Relaxed crystal structures

WB (Fm-3m), relaxed in r2SCAN:
{"group": "Fm-3m", "cell": {"a": 4.452}, "sites": [["W", "4a", 0, 0, 0], ["B", "4b", 0.5, 0.5, 0.5]]}

TaB (Fm-3m), relaxed in r2SCAN:
{"group": "Fm-3m", "cell": {"a": 4.583}, "sites": [["Ta", "4a", 0, 0, 0], ["B", "4b", 0.5, 0.5, 0.5]]}
